Relaxed surfaces of RhBiTe (P213)

Miller indices refer to the conventional cell with roughly a = 6.5 Å. A slab's termination, or an adsorbate's site, needn't be the most stable one. Unless it was free, the lattice is the bulk crystal's, which may come from another functional.

A (100) slab (8 Bi, 8 Rh and 8 Te atoms), relaxed in r2SCAN+rVV10:
24
Lattice="6.5376 0 0 0 6.5376 0 0 0 25.9852" pbc="T T F"
Te 2.403 2.28 7.307
Bi 0.999 5.472 7.294
Rh 3.277 0.011 8.228
Rh 0.128 3.192 8.363
Te 5.733 0.763 8.811
Bi 4.147 4.078 8.907
Bi 2.398 0.967 10.522
Te 0.85 4.216 10.55
Rh 6.495 0.031 11.305
Rh 3.247 3.392 11.398
Bi 5.696 2.494 12.199
Te 4.103 5.792 12.177
Te 2.435 2.523 13.808
Bi 0.841 5.763 13.787
Rh 3.29 0.123 14.588
Rh 0.043 3.3 14.68
Te 5.687 0.947 15.435
Bi 4.14 4.236 15.463
Bi 2.39 0.809 17.078
Te 0.805 4.032 17.174
Rh 6.41 6.461 17.622
Rh 3.261 3.279 17.757
Bi 5.538 2.203 18.691
Te 4.134 5.549 18.679

A (110) slab (12 Bi, 12 Rh and 12 Te atoms), relaxed in r2SCAN+rVV10:
36
Lattice="6.5376 0 0 0 9.2455 0 0 0 28.2088" pbc="T T F"
Bi 3.56 0.044 7.343
Te 0.754 8.21 8.213
Bi 5.51 5.681 8.347
Rh 3.427 2.329 8.604
Rh 3.235 7.039 8.67
Te 5.873 2.261 9.278
Te 2.338 4.625 9.363
Rh 0.049 0.035 10.572
Rh 6.527 4.571 10.597
Te 4.24 8.111 10.696
Bi 2.499 1.193 10.761
Bi 0.937 6.932 11.659
Bi 4.112 4.601 11.794
Bi 5.745 1.119 12.948
Te 0.867 3.495 12.916
Rh 3.371 6.981 12.938
Rh 3.281 2.323 13.051
Te 5.777 6.942 14.072
Te 2.508 9.238 14.137
Rh 0.012 4.612 15.158
Te 4.135 3.439 15.293
Bi 2.476 5.815 15.261
Rh 0.103 9.199 15.271
Bi 0.843 2.334 16.415
Bi 4.206 0.002 16.55
Bi 5.768 5.741 17.448
Te 0.971 8.068 17.513
Rh 3.259 2.363 17.612
Rh 3.318 6.899 17.637
Te 5.607 2.309 18.846
Te 2.605 4.673 18.931
Rh 6.504 9.141 19.539
Rh 0.159 4.605 19.605
Bi 2.241 1.254 19.862
Te 4.023 7.969 19.996
Bi 0.291 6.891 20.866

A (201) slab (16 Bi, 16 Rh and 16 Te atoms), relaxed in r2SCAN+rVV10:
48
Lattice="6.5376 0 0 0 14.6184 0 0 0 25.4616" pbc="T T F"
Bi 3.513 1.942 7.246
Bi 2.288 12.81 7.302
Rh 6.485 11.619 7.797
Rh 3.453 4.478 7.891
Te 2.303 6.84 7.871
Te 4.12 10.577 7.956
Te 0.874 1.239 8.601
Te 5.871 4.647 8.558
Rh 3.252 0.023 9.144
Rh 0.04 7.145 9.198
Bi 0.939 9.765 9.384
Bi 5.712 13.481 9.443
Bi 4.087 7.644 10.15
Bi 2.48 4.085 10.265
Rh 0.026 2.924 10.47
Rh 3.333 10.275 10.525
Te 4.176 1.796 10.927
Te 2.499 12.779 10.887
Te 0.806 6.949 11.64
Te 5.73 10.588 11.604
Rh 0.104 13.103 11.998
Rh 3.222 5.888 12.088
Bi 0.921 1.084 12.295
Bi 5.671 4.69 12.386
Bi 2.402 9.928 13.076
Bi 4.19 13.534 13.166
Rh 6.491 8.731 13.374
Rh 3.373 1.516 13.463
Te 4.075 7.669 13.822
Te 2.461 4.03 13.857
Te 0.908 12.823 14.534
Te 5.768 1.84 14.574
Rh 0.064 4.343 14.936
Rh 3.295 11.695 14.992
Bi 5.749 10.533 15.197
Bi 0.819 6.974 15.311
Bi 2.443 1.137 16.019
Bi 4.207 4.853 16.078
Rh 3.309 7.474 16.263
Rh 6.521 14.596 16.317
Te 2.602 9.971 16.904
Te 4.142 13.38 16.86
Te 0.851 4.041 17.506
Te 5.571 7.779 17.591
Rh 0.184 10.141 17.571
Rh 3.216 2.999 17.665
Bi 5.557 1.808 18.16
Bi 0.244 12.676 18.215

A (210) slab (16 Bi, 16 Rh and 16 Te atoms), relaxed in r2SCAN+rVV10:
48
Lattice="6.5376 0 0 0 14.6184 0 0 0 26.1182" pbc="T T F"
Rh 3.337 11.652 7.519
Bi 5.552 0.234 8.24
Te 5.756 11.37 8.179
Te 4.244 7.635 8.295
Bi 3.498 3.935 8.351
Rh 6.474 8.91 8.787
Bi 0.947 6.355 8.854
Rh 3.254 1.381 8.971
Te 0.723 2.605 9.003
Te 2.381 13.489 8.965
Bi 2.453 9.807 9.158
Rh 3.358 5.903 10.147
Rh 0.018 13.093 10.065
Te 5.817 5.477 11.15
Te 4.2 1.841 11.258
Bi 5.673 9.081 11.281
Bi 4.124 12.777 11.262
Rh 0.041 2.945 11.552
Rh 3.237 10.21 11.706
Bi 0.921 0.4 11.855
Te 0.836 11.347 11.946
Bi 2.489 4.078 11.977
Te 2.483 7.66 11.988
Rh 3.358 0.075 13.062
Rh 0.089 7.234 13.056
Bi 5.758 3.231 14.141
Te 5.752 14.268 14.13
Te 4.105 10.581 14.173
Bi 4.19 6.909 14.264
Rh 6.506 11.718 14.412
Rh 3.31 4.364 14.566
Bi 2.405 12.847 14.837
Te 0.931 5.468 14.861
Bi 0.856 9.15 14.856
Te 2.548 1.832 14.968
Rh 0.089 1.406 15.971
Rh 3.287 8.834 16.053
Bi 5.722 12.12 16.96
Te 3.992 4.705 17.115
Rh 6.522 5.928 17.147
Te 5.65 8.439 17.153
Bi 4.216 0.954 17.264
Rh 3.205 13.017 17.331
Bi 0.23 3.374 17.767
Te 0.975 14.292 17.823
Bi 2.284 7.075 17.878
Te 2.487 10.557 17.939
Rh 0.068 10.276 18.599
